Relaxed structures from a DFT study of EtSH adsorbed on bare In0.5Ga0.5As(110)

They can include metastable forms and reference structures, such as a clean host or a free molecule. Learned potentials proposed many of the starting structures, and made any amorphous part.

A slab (As30C2Ga15H6In15S), relaxed in r2SCAN+rVV10 with the first 24 atoms held:
69
Lattice="10.1604 0 0 -0.0606 14.3474 0 0 0 30" pbc="T T F"
As 9.29 2.441 5
As 2.495 7.223 5.001
As 5.863 12.005 5.002
As 2.868 0.101 5.187
As 6.235 4.884 5.186
As 9.6 9.665 5.185
In 0.324 0.246 5.726
In 3.692 5.027 5.726
In 7.057 9.808 5.729
Ga 7.025 2.679 5.833
Ga 0.23 7.46 5.834
Ga 3.598 12.243 5.835
As 5.894 1.146 7.337
In 0.028 3.471 7.277
As 9.26 5.927 7.338
In 3.393 8.253 7.279
As 2.467 10.711 7.339
In 6.761 13.036 7.279
Ga 3.418 1.101 7.382
Ga 6.785 5.884 7.382
Ga -0.008 10.668 7.379
As 2.648 3.445 7.492
As 6.013 8.226 7.495
As 9.381 13.01 7.493
As 5.933 4.765 9.436
As 9.29 9.547 9.433
As 2.497 14.333 9.438
In 6.849 2.306 9.494
As 9.474 2.272 9.531
Ga 3.452 4.682 9.485
As 2.674 7.044 9.53
In 0.047 7.087 9.489
Ga 6.806 9.473 9.485
As 6.043 11.839 9.536
In 3.421 11.88 9.478
Ga 0.011 14.256 9.487
As 2.551 3.522 11.479
As 5.904 8.289 11.468
As 9.257 13.09 11.484
Ga 0.085 3.449 11.586
As 9.433 5.791 11.633
Ga 3.439 8.224 11.58
As 2.63 10.561 11.604
Ga 6.786 13.053 11.579
In 3.475 1.066 11.678
As 6.096 1.053 11.651
In 6.803 5.82 11.708
In 0.005 10.633 11.685
Ga 0.334 7.374 13.13
Ga 3.676 12.131 13.104
In 0.294 0.276 13.236
In 7.046 9.791 13.236
In 3.678 5.038 13.256
Ga 7.085 2.484 13.404
As 9.518 2.627 13.773
As 2.676 7.386 13.779
As 6.013 12.129 13.753
As 2.698 14.177 13.927
As 6.141 4.679 13.992
As 9.513 9.434 13.967
H 6.298 0.032 14.976
H 4.356 1.817 15.298
S 6.669 1.229 15.524
C 5.037 1.757 16.148
H 5.212 2.765 16.527
H 4.306 14.164 16.812
C 4.52 0.817 17.218
H 3.557 1.179 17.583
H 5.21 0.752 18.059

A slab (As30C2Ga15H6In15S), relaxed in r2SCAN+rVV10 with the first 24 atoms held:
69
Lattice="10.1604 0 0 -0.0606 14.3474 0 0 0 30" pbc="T T F"
As 9.29 2.441 5
As 2.495 7.223 5.001
As 5.863 12.005 5.002
As 2.868 0.101 5.187
As 6.235 4.884 5.186
As 9.6 9.665 5.185
In 0.324 0.246 5.726
In 3.692 5.027 5.726
In 7.057 9.808 5.729
Ga 7.025 2.679 5.833
Ga 0.23 7.46 5.834
Ga 3.598 12.243 5.835
As 5.894 1.146 7.337
In 0.028 3.471 7.277
As 9.26 5.927 7.338
In 3.393 8.253 7.279
As 2.467 10.711 7.339
In 6.761 13.036 7.279
Ga 3.418 1.101 7.382
Ga 6.785 5.884 7.382
Ga -0.008 10.668 7.379
As 2.648 3.445 7.492
As 6.013 8.226 7.495
As 9.381 13.01 7.493
As 5.925 4.768 9.435
As 9.295 9.555 9.439
As 2.501 14.323 9.434
In 6.845 2.311 9.483
As 9.469 2.268 9.531
Ga 3.441 4.695 9.477
In 0.048 7.097 9.485
As 2.674 7.056 9.534
Ga 6.811 9.474 9.493
As 6.045 11.837 9.533
In 3.42 11.863 9.493
Ga 0.017 14.249 9.487
As 2.526 3.505 11.454
As 5.92 8.333 11.492
As 9.274 13.078 11.476
As 6.078 1.019 11.628
Ga 0.061 3.457 11.585
As 9.428 5.801 11.629
Ga 3.461 8.247 11.573
As 2.641 10.584 11.648
Ga 6.812 13.013 11.588
In 3.453 1.058 11.683
In 6.8 5.869 11.681
In 0.006 10.614 11.711
Ga 7.128 2.604 13.132
Ga 0.293 7.393 13.146
Ga 3.718 12.184 13.129
In 0.299 0.259 13.234
In 3.666 5.004 13.213
In 6.933 9.729 13.45
As 2.656 7.341 13.739
As 9.47 2.606 13.783
As 6.058 12.184 13.768
As 6.133 4.66 13.959
As 9.498 9.44 13.979
As 2.71 14.226 13.964
H 4.986 7.67 14.965
H 3.866 9.883 15.151
S 5.783 8.541 15.634
C 4.441 9.708 16.064
H 4.949 10.635 16.333
H 3.074 8.254 16.881
C 3.566 9.179 17.181
H 2.791 9.913 17.412
H 4.146 8.99 18.085

A slab (As30C2Ga15H6In15S), relaxed in r2SCAN+rVV10 with the first 24 atoms held:
69
Lattice="10.1604 0 0 -0.0606 14.3474 0 0 0 30" pbc="T T F"
As 9.29 2.441 5
As 2.495 7.223 5.001
As 5.863 12.005 5.002
As 2.868 0.101 5.187
As 6.235 4.884 5.186
As 9.6 9.665 5.185
In 0.324 0.246 5.726
In 3.692 5.027 5.726
In 7.057 9.808 5.729
Ga 7.025 2.679 5.833
Ga 0.23 7.46 5.834
Ga 3.598 12.243 5.835
As 5.894 1.146 7.337
In 0.028 3.471 7.277
As 9.26 5.927 7.338
In 3.393 8.253 7.279
As 2.467 10.711 7.339
In 6.761 13.036 7.279
Ga 3.418 1.101 7.382
Ga 6.785 5.884 7.382
Ga -0.008 10.668 7.379
As 2.648 3.445 7.492
As 6.013 8.226 7.495
As 9.381 13.01 7.493
As 5.929 4.758 9.434
As 9.292 9.551 9.433
As 2.501 14.336 9.441
In 6.848 2.298 9.491
As 9.473 2.272 9.532
Ga 3.444 4.684 9.487
In 0.05 7.093 9.484
As 2.675 7.05 9.533
Ga 6.809 9.477 9.479
As 6.042 11.839 9.534
In 3.417 11.879 9.486
Ga 0.018 14.256 9.492
As 2.541 3.512 11.476
As 5.894 8.287 11.455
As 9.289 13.114 11.491
As 6.07 1.019 11.646
Ga 0.078 3.446 11.589
As 9.445 5.799 11.629
Ga 3.429 8.239 11.586
As 2.636 10.584 11.631
Ga 6.83 13.029 11.574
In 3.435 1.049 11.712
In 6.82 5.839 11.683
In 0.008 10.65 11.68
Ga 7.146 2.617 13.13
Ga 0.335 7.385 13.132
Ga 3.662 12.175 13.147
In 3.667 5.04 13.234
In 7.035 9.787 13.214
In 0.203 0.161 13.449
As 6.025 12.125 13.74
As 9.485 2.616 13.77
As 2.677 7.386 13.784
As 6.138 4.659 13.964
As 9.502 9.442 13.959
As 2.707 14.223 13.979
H 8.358 12.447 14.96
H 7.312 0.314 15.186
S 9.167 13.305 15.631
C 7.896 0.125 16.09
H 8.411 1.046 16.364
H 6.471 13.014 16.903
C 6.971 13.932 17.211
H 6.264 0.32 17.462
H 7.562 13.728 18.104
